Crystal record: Ag2ThBr6 (P-31m)

This crystal was modelled from Li2ThBr6 (P-31m; itself a constructed crystal) by replacing Li by Ag.

r2SCAN+D3(BJ): meta-GGA DFT (our DFT code), gave the structure
HSE06+D3(BJ): hybrid DFT (our DFT code), relaxed for itself
rVV10: plane-wave DFT (our DFT code), relaxed for itself

Computing times, on virtual CPUs of a shared AMD EPYC server
Method | k-points | One run
r2SCAN+D3(BJ) (our DFT code) | 4×4×4 | 26 s on 1 CPU
rVV10 (our DFT code) | 4×4×4 | 24 s on 1 CPU
SCAN (VASP) | 4×4×4 | not given
DD-RSH-CAM (VASP) | 2×2×2 | not given
HSE06+D3(BJ) (our DFT code) | 3×3×3 | 53 s on 1 CPU
One run is the wall time to compute the 9-atom cell from scratch, at fixed geometry with those k-points, plus any analysis of its bands, orbitals and charges, which differs between methods. One run of DD-RSH-CAM (VASP) leaves out the run for its permittivity. Semilocal runs correct the energies, forces and stresses of HSE06+D3(BJ) (our DFT code) for a coarse k-mesh, and a single run's time leaves them out.

Spin-orbit coupling is left out of the properties listed below, though the crystal holds Th. The formation energy's elemental references include the Br2 molecule. HSE06+D3(BJ) (our DFT code): In tests on layered crystals, this functional made a layer's own lattice about 1% too small, and put the layers about 3% too close. The HSE06+D3(BJ) k-mesh is coarse, which can put its gap about 0.05 eV off.

The crystal is trigonal (P-31m). Its primitive cell in POSCAR format:
Ag2ThBr6
1.0
6.991 0 0
-3.4955 6.0544 0
0 0 6.5067
Ag Br Th
2 6 1
Direct
0.3333 0.6667 0
0.6667 0.3333 0
0.3307 0 0.2576
0.6693 0 0.7424
0 0.3307 0.2576
0 0.6693 0.7424
0.6693 0.6693 0.2576
0.3307 0.3307 0.7424
0 0 0

At 0 K, r2SCAN+D3(BJ) finds no imaginary vibration at the zone centre.

Property | r2SCAN+D3(BJ) | HSE06+D3(BJ) | rVV10
Band gap (eV) | 3.33 | 4.03 | 2.44
Formation energy (eV/atom) | −1.465 | n/a | −1.376
Volume per atom (Å³) | 30.60 | 29.41 | 30.81
Bulk modulus (GPa) | n/a | 19 | 19
Harmonic-mean electron mass (m_e) | n/a | 0.353 | 0.323
Shear modulus (GPa) | n/a | 8 | 7

In r2SCAN+D3(BJ) the gap is indirect; the valence edge is mainly Br p and Ag d. BEEF-vdW in the program VASP disagrees on the volume per atom, giving 34.47 Å³. The hybrid DD-RSH-CAM in the program VASP disagrees on the band gap, giving 5.36 eV.